Relaxed structures from a DFT study of an O vacancy near the interface of amorphous Al2O3 on amorphous InGa3Zn2O8

They can include metastable forms and reference structures, such as a clean host or a free molecule. Learned potentials proposed many of the starting structures, and made any amorphous part.

A periodic cell (Al52Ga30In10O157Zn20), relaxed in r2SCAN:
269
Lattice="11 0 0 0 11 0 0 0 25.3497" pbc="T T T"
Ga 8.359 3.908 0.229
O 7.862 9.375 0.222
O 0.277 9.906 0.283
In 2.506 3.905 0.436
Zn 7.565 0.331 0.713
Zn 3.595 0.675 0.684
O 5.604 7.195 0.729
Ga 9.581 9.09 0.926
Ga 5.534 5.237 0.963
Ga 3.434 7.347 1.005
O 8.942 5.47 1.144
O 5.782 3.192 1.21
O 3.677 5.472 1.156
In 10.976 6.192 1.242
O 1.51 7.729 1.192
O 8.97 2.824 1.611
O 2.984 2.29 1.673
Zn 10.916 2.868 1.701
O 3.288 10.095 1.723
O 0.349 0.987 1.768
Zn 1.435 9.708 1.904
O 8.977 10.556 2.129
O 6.262 0.348 2.17
O 0.78 4.468 2.315
O 9.859 7.795 2.323
Ga 6.025 2.089 2.619
O 5.998 5.509 2.801
Zn 8.292 6.399 2.758
O 3.924 7.819 2.784
O 7.252 7.994 3.109
Ga 10.275 0.374 3.167
Zn 8.682 3.66 3.285
Ga 5.613 7.285 3.341
Ga 3.842 9.855 3.45
Ga 2.812 2.01 3.454
In 7.277 10.013 3.461
O 0.372 9.831 3.599
O 7.266 2.436 3.945
O 4.638 2.531 3.867
Zn 4.771 4.566 3.906
O 0.956 6.728 3.865
Ga 10.707 8.071 3.956
O 2.851 0.339 4.119
Ga 1.264 4.822 4.066
O 9.996 1.867 4.275
O 8.711 5.237 4.294
Zn 2.799 7.142 4.341
O 5.413 9.771 4.391
O 1.742 2.954 4.566
O 3.104 5.212 4.669
O 8.664 10.682 4.906
O 2.956 8.92 5.051
Zn 1.599 10.346 5.133
Ga 8.302 1.519 5.221
O 5.149 7.226 5.171
Ga 5.486 2.435 5.568
O 5.896 4.252 5.614
O 10.031 7.995 5.632
Zn 10.709 2.916 5.844
O 0.516 4.714 5.808
Ga 4.635 8.872 5.988
O 6.656 1.14 6.136
In 7.801 4.998 6.198
Zn 4.796 5.852 6.411
O 8.755 2.879 6.49
In 2.442 3.87 6.517
Zn 10.747 6.328 6.594
O 4.041 2.44 6.731
In 9.095 9.557 6.668
O 0.535 10.301 6.679
O 4.552 10.459 7.01
O 7.064 9.135 7.172
O 0.968 2.482 7.412
Ga 6.335 10.806 7.447
O 9.172 5.767 7.473
O 1.311 7.064 7.503
O 6.307 5.99 7.645
O 3.621 5.102 7.742
Zn 1.484 0.59 7.765
O 4.208 8.058 7.799
Ga 0.842 8.765 7.771
O 8.749 0.24 8.047
Ga 4.423 1.928 8.45
In 8.028 2.245 8.462
O 10.095 8.917 8.488
O 6.117 1.206 8.717
Zn 2.887 6.72 8.701
Ga 3.852 9.802 8.691
In 6.177 7.811 8.763
O 3.135 0.74 8.894
O 2.014 9.536 8.907
Ga 5.446 4.822 8.959
O 7.133 4.011 9.128
Ga 0.379 2.757 9.18
Zn 8.777 5.171 9.246
O 9.661 3.256 9.485
O 0.242 0.862 9.563
O 5.536 9.733 9.583
O 4.476 3.303 9.663
Ga 9.592 10.917 9.716
O 1.615 3.945 9.855
Ga 9.514 7.915 9.919
O 4.886 6.308 9.954
O 7.799 7.284 9.955
O 10.139 6.259 10.32
Zn 1.882 0.087 10.383
O 8.252 1.018 10.55
Zn 6.307 0.271 10.561
O 2.236 6.912 10.685
Ga 3.073 3.305 10.863
O 9.776 9.488 10.984
In 0.778 5.417 11.205
O 3.035 9.834 11.278
O 2.431 1.725 11.556
In 9.157 2.658 11.592
Zn 7.754 6.325 11.715
Ga 4.342 6.403 11.727
Ga 2.216 8.358 11.911
O 5.349 1.033 12.067
O 10.919 3.606 12.053
O 8.174 4.484 12.122
O 3.571 4.656 12.051
O 6.016 6.937 12.401
Zn 3.636 0.257 12.504
Ga 0.832 1.34 12.754
Ga 9.846 9.077 12.819
O 3.477 7.511 13.009
O 8.474 7.843 12.959
O 0.616 8.301 12.965
O 0.732 5.612 13.318
Ga 6.293 1.776 13.418
O 8.184 1.948 13.542
Ga 6.711 8.255 13.532
O 1.968 10.965 13.495
O 6.107 3.593 13.713
Zn 4.233 4.125 13.741
Al 0.167 4.022 13.828
Al 7.862 4.155 13.82
O 6.591 10.051 13.819
O 1.266 2.639 13.997
Al 0.745 7.052 14.267
O 9.747 10.08 14.381
O 9.529 3.998 14.588
Ga 9.41 0.939 14.71
O 7.512 5.646 14.786
Al 3.764 7.51 14.828
O 4.234 5.703 14.992
O 5.578 1.361 15.141
O 5.791 7.632 15.111
O 3.415 9.292 15.143
Al 2.056 10.458 15.145
O 2.118 6.819 15.297
O 10.352 7.303 15.294
O 3.33 3.413 15.449
Al 6.483 10.828 15.366
Al 5.893 5.819 15.64
Al 8.794 6.521 15.732
Al 1.524 2.486 15.767
O 0.858 4.268 15.798
Al 2.561 5.117 15.819
O 10.548 1.889 15.943
Al 9.991 9.018 15.911
O 8.085 0.336 15.983
O 2.349 0.941 16.043
O 0.702 9.671 16.041
O 8.314 8.252 16.092
Al 4.836 2.706 16.157
Al 9.864 3.58 16.38
O 5.854 4.151 16.486
O 5.769 9.8 16.57
Al 6.646 8.228 16.76
Al 4.107 9.336 16.789
O 9.056 5.195 16.917
O 8.153 2.877 16.957
O 4.128 7.618 17.041
O 6.771 6.391 17.179
Al 7.383 4.434 17.365
Al 8.04 1.228 17.525
O 2.655 5.277 17.575
O 4.395 1.964 17.659
O 1.636 2.58 17.746
O 2.952 10.199 17.672
Al 1.2 9.629 17.781
Al 2.768 1.035 17.907
Al 2.933 6.948 18.14
O 10.289 9.133 18.136
O 10.417 3.489 18.188
O 1.49 7.956 18.221
O 6.611 0.628 18.354
Al 1.297 4.332 18.355
O 9.449 0.839 18.511
Al 0.018 1.816 18.516
O 6.954 8.547 18.488
O 0.985 0.231 18.576
O 0.23 5.737 18.592
Al 7.351 6.842 18.948
Al 9.569 5.068 18.957
Al 10.852 7.448 18.958
O 7.611 4.789 19.085
O 9.098 6.872 19.082
Al 5.215 1.572 19.218
Al 6.465 10.068 19.408
Al 9.551 10.264 19.36
O 4.804 9.361 19.64
O 3.479 0.956 19.668
O 3.541 6.79 19.771
O 6.055 2.917 20.136
O 1.985 4.248 20.075
O 6.048 6.444 20.088
O 0.568 1.92 20.236
O 8.054 10.112 20.242
Al 1.081 0.172 20.475
Al 6.232 4.705 20.532
O 5.783 0.468 20.637
Al 4.99 7.837 20.627
O 2.193 9.758 20.593
O 9.881 4.709 20.68
O 0.281 7.508 20.681
Al 3.873 10.489 20.676
Al 3.031 5.501 20.835
O 10.538 10.341 20.783
Al 1.396 3.036 21.254
O 4.46 4.608 21.397
Al 6.655 1.818 21.493
Al 0.133 5.839 21.546
Al 1.818 8.165 21.537
O 6.343 8.601 21.587
O 1.888 6.256 21.939
O 3.681 8.2 21.88
Al 7.699 9.583 21.901
O 8.336 2.352 21.973
O 7.274 4.888 22.034
Al 8.958 4.216 22.147
O 1.097 0.43 22.274
O 2.776 2.457 22.261
O 0.5 3.985 22.403
O 3.998 10.933 22.491
Al 10.719 10.196 22.599
Al 4.215 3.405 22.676
O 9.188 9.067 22.725
O 9.862 6.043 22.773
O 7.188 0.114 22.854
O 5.706 2.469 22.852
O 0.911 8.848 23.041
Al 2.57 0.833 23.054
Al 6.652 5.772 23.45
O 5.079 6.394 23.431
Al 8.53 1.376 23.469
Al 4.287 7.914 23.485
Al 5.458 10.812 23.532
Al 9.322 7.482 23.555
O 10.029 0.489 23.883
O 9.319 3.766 23.943
O 7.652 7.12 24.044
Al 0.085 3.973 24.079
O 5.461 9.147 24.14
O 4.1 3.5 24.435
O 2.96 8.026 24.64
O 2.15 0.56 24.707
Al 5.755 2.606 24.777
O 6.689 4.585 24.831
Al 1.132 8.401 24.786
O 5.165 0.875 24.904
O 7.58 1.925 24.872
O 0.967 5.178 24.997
O 10.342 7.712 24.99
O 0.556 2.606 25.096
Al 6.648 8.201 25.073
Al 0.443 0.761 25.245

A periodic cell (Al52Ga30In10O157Zn20, charge +2), relaxed in r2SCAN:
269
Lattice="11 0 0 0 11 0 0 0 25.3497" pbc="T T T"
Ga 8.328 3.904 0.224
O 7.848 9.372 0.21
O 0.301 9.906 0.276
In 2.518 3.898 0.431
Zn 7.491 0.307 0.632
O 5.565 7.186 0.605
Zn 3.613 0.671 0.713
Ga 5.54 5.244 0.942
Ga 9.59 9.111 0.892
Ga 3.488 7.352 0.974
O 8.964 5.471 1.076
O 5.812 3.218 1.175
O 3.686 5.467 1.152
O 1.555 7.731 1.181
In 0.014 6.203 1.255
O 9.021 2.829 1.565
O 3.008 2.291 1.685
Zn 10.956 2.861 1.69
O 3.333 10.063 1.72
O 0.402 0.987 1.761
Zn 1.472 9.692 1.889
O 9.003 10.558 2.104
O 6.278 0.362 2.184
O 0.8 4.456 2.312
O 9.876 7.814 2.293
Ga 6.058 2.117 2.584
Zn 8.299 6.449 2.645
O 6.027 5.533 2.771
O 3.982 7.79 2.786
O 7.252 8.002 3.044
Ga 10.321 0.355 3.133
Zn 8.724 3.756 3.177
Ga 5.652 7.281 3.43
Ga 3.901 9.828 3.441
In 7.312 10.009 3.424
Ga 2.842 1.99 3.462
O 0.422 9.831 3.6
O 7.333 2.533 3.848
O 4.665 2.566 3.827
Zn 4.748 4.605 3.837
O 0.918 6.703 3.835
Ga 10.713 8.084 3.929
O 2.941 0.318 4.134
Ga 1.261 4.793 4.064
O 8.786 5.318 4.192
Zn 2.765 7.11 4.239
O 10.076 1.84 4.255
O 5.461 9.667 4.403
O 1.765 2.915 4.595
O 3.094 5.207 4.612
O 8.683 10.69 4.884
O 2.973 8.849 5.029
Ga 8.351 1.557 5.07
Zn 1.663 10.328 5.13
O 5.268 7.138 5.266
Ga 5.501 2.499 5.507
O 5.946 4.293 5.554
O 10.087 8.043 5.625
Zn 10.8 2.845 5.848
O 0.511 4.696 5.804
O 6.666 1.146 5.92
In 7.875 5.029 6.049
Ga 4.602 8.754 5.978
O 8.76 2.928 6.369
In 2.44 3.854 6.519
Zn 4.858 5.739 6.508
Zn 10.818 6.37 6.548
O 4.108 2.443 6.721
In 9.216 9.616 6.653
O 0.727 10.313 6.756
O 4.554 10.376 6.97
Ga 6.328 10.806 7.126
O 7.191 9.2 7.242
O 9.171 5.86 7.369
O 1.045 2.463 7.482
O 1.313 7.102 7.557
O 3.535 5.108 7.707
O 6.411 5.798 7.758
O 4.286 8.004 7.828
Zn 1.621 0.621 7.85
Ga 0.972 8.817 7.879
O 9.036 0.331 7.968
In 8.18 2.236 8.282
Ga 4.548 1.906 8.407
O 6.265 1.155 8.516
O 10.195 9.02 8.533
Zn 2.893 6.665 8.689
In 6.24 7.755 8.727
Ga 3.95 9.77 8.704
O 3.309 0.693 8.924
Zn 8.991 5.176 9.109
O 2.154 9.472 9.099
Ga 5.761 4.77 9.198
Ga 0.523 2.71 9.326
O 9.792 3.247 9.285
O 7.397 3.886 9.481
O 4.666 3.282 9.629
Ga 9.818 10.911 9.636
O 0.447 0.83 9.689
O 5.571 9.635 9.685
O 1.698 4.063 9.812
O 7.861 7.359 9.943
Ga 9.578 7.954 9.903
O 5.031 6.246 10.022
Zn 6.756 10.991 10.127
O 10.229 6.29 10.225
O 8.348 0.99 10.464
Zn 2.198 0.122 10.576
Ga 3.213 3.455 10.749
O 2.354 6.892 10.715
O 9.818 9.526 10.975
In 8.758 2.966 11.25
In 0.809 5.419 11.162
O 2.4 1.943 11.336
O 3.185 9.796 11.555
Ga 4.275 6.469 11.732
Zn 7.631 6.518 11.712
O 10.682 3.461 11.839
Ga 2.204 8.338 11.97
O 3.639 4.678 12.053
O 8.082 4.703 12.161
O 5.913 7.117 12.403
Ga 9.827 9.1 12.778
O 0.536 8.2 12.899
O 4.408 1.289 13.008
O 8.335 8.03 12.956
Ga 2.462 1.567 13.125
O 3.373 7.423 13.108
O 0.634 5.461 13.249
Zn 4.068 10.271 13.265
O 7.987 1.836 13.482
Al 10.986 3.832 13.536
Ga 6.596 8.336 13.609
O 1.818 10.955 13.59
Ga 6.05 1.84 13.658
O 6.09 3.67 13.748
Zn 4.238 4.253 13.801
Al 7.803 4.253 13.829
O 6.139 10.146 13.901
O 1.288 2.712 13.965
Al 0.671 6.927 14.195
O 9.687 10.189 14.274
O 9.469 3.93 14.502
Ga 9.149 0.972 14.761
O 7.471 5.707 14.81
O 3.389 9.339 14.922
Al 3.667 7.569 15.005
O 4.2 5.769 15.095
O 10.251 7.301 15.151
O 5.799 7.683 15.196
O 1.992 6.757 15.306
Al 2.034 10.435 15.271
O 3.295 3.458 15.448
O 5.595 1.48 15.455
Al 6.263 10.861 15.552
Al 5.865 5.874 15.711
Al 9.944 9.045 15.706
O 10.451 1.88 15.81
Al 1.345 2.474 15.787
Al 2.471 5.084 15.837
Al 8.737 6.554 15.779
O 7.957 0.244 16.034
O 2.294 1.016 16.015
O 0.758 4.218 15.989
O 8.325 8.323 16.104
O 0.586 9.658 16.066
Al 4.732 2.807 16.316
Al 9.856 3.592 16.344
O 5.808 4.215 16.568
O 5.642 9.754 16.714
Al 6.683 8.279 16.797
O 8.116 2.829 16.908
O 9.018 5.173 16.882
O 3.946 7.651 17.045
O 6.799 6.449 17.201
Al 7.382 4.377 17.37
O 2.791 10.204 17.495
Al 7.95 1.204 17.57
O 2.618 5.217 17.585
Al 4.212 9.283 17.615
O 4.265 2.031 17.783
O 1.52 2.531 17.782
Al 1.053 9.598 17.82
Al 2.658 1.039 17.921
Al 2.801 6.871 18.139
O 10.324 3.468 18.207
Al 1.204 4.307 18.299
O 1.435 7.943 18.276
O 10.273 9.111 18.317
O 6.53 0.598 18.406
O 9.402 0.844 18.501
O 6.942 8.541 18.546
O 0.913 0.22 18.608
Al 10.944 1.819 18.599
O 0.181 5.736 18.579
Al 9.543 5.037 18.981
Al 7.324 6.817 18.973
Al 10.788 7.439 19.023
O 7.585 4.724 19.087
O 9.053 6.822 19.12
Al 5.137 1.518 19.274
O 4.643 9.313 19.395
Al 9.548 10.307 19.418
Al 6.453 9.987 19.579
O 3.364 0.858 19.684
O 3.523 6.752 19.738
O 1.932 4.246 20.05
O 6.023 6.382 20.094
O 6.055 2.799 20.2
O 0.515 1.913 20.292
O 8.062 10.267 20.297
Al 1.078 0.169 20.501
Al 6.212 4.611 20.524
Al 4.933 7.758 20.542
O 5.618 0.346 20.644
O 2.135 9.712 20.584
O 9.892 4.689 20.695
O 0.224 7.451 20.744
Al 3.821 10.422 20.733
Al 3.015 5.458 20.81
O 10.525 10.366 20.842
Al 1.398 3.035 21.246
O 6.309 8.777 21.22
O 4.442 4.546 21.348
Al 1.766 8.154 21.536
Al 6.665 1.655 21.565
Al 0.153 5.789 21.592
O 3.711 8.295 21.796
O 8.341 2.349 21.948
O 1.931 6.274 21.936
Al 7.678 9.637 21.913
O 7.264 4.865 22.012
Al 8.925 4.192 22.096
O 2.77 2.446 22.25
O 1.098 0.419 22.304
O 0.561 4.019 22.411
O 3.942 10.916 22.535
Al 10.699 10.217 22.63
Al 4.216 3.373 22.656
O 9.149 9.07 22.742
O 7.068 0.127 22.775
O 9.864 5.955 22.846
O 5.689 2.423 22.862
O 0.885 8.839 23.043
Al 2.553 0.849 23.08
O 5.084 6.43 23.233
Al 6.637 5.778 23.398
Al 4.271 7.927 23.42
Al 9.335 7.464 23.544
Al 5.426 10.831 23.528
Al 8.764 1.724 23.564
O 10.059 0.547 23.928
O 9.345 3.581 23.9
O 7.637 7.136 23.968
O 5.503 9.127 24.015
Al 0.11 4 24.075
O 4.105 3.497 24.419
O 2.973 8.026 24.599
O 2.179 0.572 24.738
Al 5.748 2.591 24.756
O 6.7 4.62 24.792
Al 1.144 8.398 24.778
O 5.201 0.846 24.95
O 7.573 1.959 24.868
O 0.975 5.201 25.002
O 10.345 7.716 24.985
Al 6.65 8.207 25.016
O 0.604 2.629 25.085
Al 0.477 0.768 25.256

A periodic cell (Al52Ga30In10O157Zn20, charge +1, net moment 1 μB), relaxed in r2SCAN:
269
Lattice="11 0 0 0 11 0 0 0 25.3497" pbc="T T T"
Ga 8.347 3.882 0.185
O 7.844 9.374 0.221
O 0.281 9.895 0.268
In 2.494 3.903 0.433
Zn 7.542 0.328 0.695
Zn 3.581 0.685 0.688
O 5.57 7.189 0.677
Ga 5.529 5.235 0.944
Ga 9.577 9.1 0.907
Ga 3.455 7.343 0.997
O 8.945 5.447 1.116
O 5.758 3.199 1.183
O 3.672 5.464 1.167
In 10.981 6.188 1.242
O 1.52 7.722 1.198
O 8.981 2.81 1.565
O 0.368 0.974 1.748
O 2.97 2.293 1.686
Zn 10.925 2.853 1.68
O 3.304 10.091 1.723
Zn 1.446 9.707 1.888
O 8.992 10.563 2.112
O 6.271 0.365 2.187
O 0.771 4.455 2.315
O 9.868 7.815 2.318
Ga 6.046 2.117 2.596
Zn 8.292 6.455 2.669
O 6.027 5.521 2.774
O 3.962 7.815 2.788
O 7.248 8.018 3.064
Ga 10.305 0.366 3.151
Zn 8.692 3.767 3.167
Ga 5.64 7.279 3.378
Ga 3.883 9.86 3.437
Ga 2.829 2.008 3.468
In 7.306 10.025 3.451
O 0.41 9.841 3.615
O 4.657 2.569 3.845
O 7.316 2.53 3.875
Zn 4.763 4.604 3.859
O 0.939 6.727 3.852
Ga 10.713 8.086 3.95
O 2.911 0.338 4.142
Ga 1.253 4.824 4.058
O 8.789 5.318 4.208
O 10.074 1.872 4.256
Zn 2.785 7.131 4.271
O 5.446 9.737 4.403
O 1.754 2.946 4.597
O 3.101 5.22 4.616
O 8.707 10.713 4.88
O 2.982 8.877 5.041
Ga 8.368 1.583 5.109
Zn 1.65 10.322 5.142
O 5.257 7.183 5.225
Ga 5.529 2.512 5.519
O 5.962 4.312 5.571
O 10.134 8.075 5.67
Zn 10.796 2.914 5.836
O 0.543 4.754 5.82
O 6.699 1.174 5.98
Ga 4.634 8.815 5.958
In 7.908 5.049 6.085
O 8.788 2.964 6.403
In 2.484 3.908 6.486
Zn 4.906 5.797 6.488
Zn 10.857 6.412 6.619
O 4.112 2.466 6.72
In 9.259 9.671 6.674
O 0.808 10.321 6.824
O 4.595 10.428 6.983
Ga 6.369 10.858 7.222
O 7.24 9.255 7.303
O 9.219 5.852 7.418
O 1.053 2.546 7.487
O 3.596 5.131 7.713
O 6.434 5.885 7.75
O 1.324 7.13 7.703
Zn 1.659 0.713 7.81
O 4.325 8.055 7.792
O 9.159 0.426 7.918
Ga 1.015 8.862 7.996
In 8.188 2.27 8.342
Ga 4.554 1.972 8.422
O 6.254 1.2 8.582
O 10.22 9.094 8.608
Zn 3.022 6.734 8.671
Ga 3.985 9.803 8.688
In 6.28 7.836 8.756
O 3.302 0.754 8.925
Ga 5.717 4.814 9.144
Zn 8.939 5.217 9.169
O 2.228 9.48 9.221
Ga 0.494 2.747 9.278
O 9.79 3.319 9.448
O 7.35 3.944 9.478
Ga 9.842 10.928 9.635
O 0.489 0.887 9.741
O 4.606 3.337 9.657
O 5.516 9.666 9.77
O 4.991 6.31 9.974
O 7.896 7.367 9.962
Ga 9.598 8.023 9.986
O 1.647 3.969 10.068
O 10.23 6.335 10.289
Zn 6.511 0.254 10.391
O 8.382 0.963 10.389
Zn 2.251 0.156 10.541
O 2.453 7.029 10.764
Ga 3.237 3.376 10.89
In 0.946 5.646 11.099
O 9.899 9.562 11.068
In 8.804 2.767 11.35
O 2.645 1.82 11.638
Ga 4.399 6.44 11.731
Zn 7.849 6.422 11.685
O 3.082 9.976 11.814
O 5.613 1.014 11.948
O 3.655 4.708 12.096
Ga 2.275 8.393 12.083
O 10.722 2.731 12.171
O 8.412 4.627 12.212
O 6.087 6.868 12.425
Zn 4.725 10.39 12.571
Ga 1.204 1.645 12.757
Ga 9.906 9.13 12.872
O 8.48 7.918 12.969
O 0.607 8.174 12.997
O 0.355 5.452 13.117
O 3.593 7.521 13.066
Ga 6.374 1.828 13.37
O 0.983 0.019 13.482
O 8.246 1.742 13.452
O 6.199 3.641 13.621
Al 10.854 3.838 13.58
Ga 6.731 8.13 13.62
Zn 4.283 4.15 13.794
Al 7.854 4.323 13.844
O 6.239 9.959 13.772
O 1.269 2.913 14.079
Al 0.534 6.84 14.208
O 9.584 10.042 14.445
O 9.441 3.957 14.635
Ga 9.285 0.875 14.792
O 7.465 5.739 14.819
Al 3.631 7.459 14.878
O 5.527 1.4 15.046
O 3.171 9.338 14.986
Al 1.745 10.492 14.983
O 4.213 5.69 15.052
O 1.991 6.605 15.102
O 5.747 7.638 15.162
O 10.248 7.236 15.332
Al 6.334 10.84 15.338
O 3.321 3.4 15.462
Al 5.849 5.832 15.709
Al 1.416 2.466 15.824
Al 2.522 5.038 15.845
O 2.254 0.911 15.898
O 10.484 1.861 15.863
Al 8.692 6.528 15.882
O 7.926 0.287 15.991
Al 9.907 8.978 15.968
O 8.224 8.27 16.132
O 0.579 9.652 16.054
Al 4.791 2.679 16.168
O 0.81 4.213 16.171
Al 9.833 3.539 16.424
O 5.84 4.118 16.474
O 5.609 9.812 16.521
Al 3.921 9.406 16.618
Al 6.551 8.272 16.792
O 3.884 7.67 16.853
O 8.102 2.791 16.974
O 8.961 5.124 16.95
O 6.704 6.411 17.212
Al 7.335 4.324 17.416
Al 7.948 1.155 17.564
O 4.342 1.893 17.637
O 2.656 5.292 17.578
O 2.851 10.2 17.643
O 1.575 2.462 17.771
Al 1.114 9.613 17.776
Al 2.707 0.994 17.922
Al 2.858 6.966 18.118
O 10.197 9.089 18.124
O 10.334 3.421 18.232
Al 1.203 4.319 18.204
O 1.404 7.94 18.208
O 6.526 0.564 18.379
O 9.393 0.789 18.494
O 6.867 8.549 18.506
O 0.891 0.174 18.618
Al 10.957 1.775 18.594
O 0.141 5.714 18.55
Al 9.507 5.032 18.981
Al 7.279 6.839 18.968
Al 10.782 7.412 18.961
O 7.545 4.745 19.109
O 9.023 6.842 19.072
Al 5.149 1.516 19.231
Al 9.51 10.231 19.373
Al 6.391 10.021 19.504
O 4.712 9.338 19.63
O 3.419 0.915 19.669
O 3.508 6.794 19.725
O 1.92 4.229 19.991
O 6 2.875 20.121
O 5.991 6.42 20.101
O 0.513 1.876 20.287
O 8.021 10.118 20.253
Al 1.027 0.128 20.508
Al 6.17 4.671 20.534
Al 4.927 7.82 20.613
O 2.131 9.715 20.594
O 5.721 0.436 20.662
O 9.835 4.687 20.691
O 0.22 7.47 20.676
Al 3.802 10.443 20.693
Al 2.979 5.469 20.752
O 10.485 10.303 20.806
Al 1.379 3.043 21.213
O 4.401 4.579 21.351
Al 6.613 1.787 21.49
Al 1.77 8.128 21.533
O 6.313 8.639 21.492
Al 0.106 5.801 21.554
O 8.296 2.332 21.949
O 1.872 6.236 21.887
O 3.643 8.193 21.871
Al 7.678 9.579 21.911
O 7.231 4.864 22.022
Al 8.902 4.177 22.132
O 2.741 2.437 22.233
O 1.066 0.373 22.302
O 0.515 4 22.382
O 3.951 10.912 22.496
Al 10.682 10.16 22.621
Al 4.169 3.396 22.655
O 9.152 9.046 22.743
O 5.665 2.461 22.837
O 9.849 6.013 22.795
O 7.16 0.111 22.85
O 0.87 8.795 23.04
Al 2.536 0.827 23.054
Al 6.628 5.767 23.432
O 5.055 6.381 23.372
Al 8.514 1.38 23.461
Al 4.262 7.898 23.469
Al 5.424 10.809 23.521
Al 9.31 7.458 23.563
O 9.997 0.474 23.891
O 9.311 3.713 23.904
O 7.627 7.116 24.026
Al 0.077 3.974 24.054
O 5.455 9.133 24.095
O 4.069 3.494 24.417
O 2.95 8.015 24.634
O 2.145 0.565 24.713
Al 5.724 2.6 24.756
O 6.679 4.586 24.81
Al 1.125 8.381 24.786
O 5.152 0.864 24.904
O 7.551 1.93 24.856
O 0.953 5.174 24.99
O 10.325 7.701 25.002
O 0.549 2.603 25.072
Al 6.633 8.205 25.053
Al 0.433 0.757 25.229
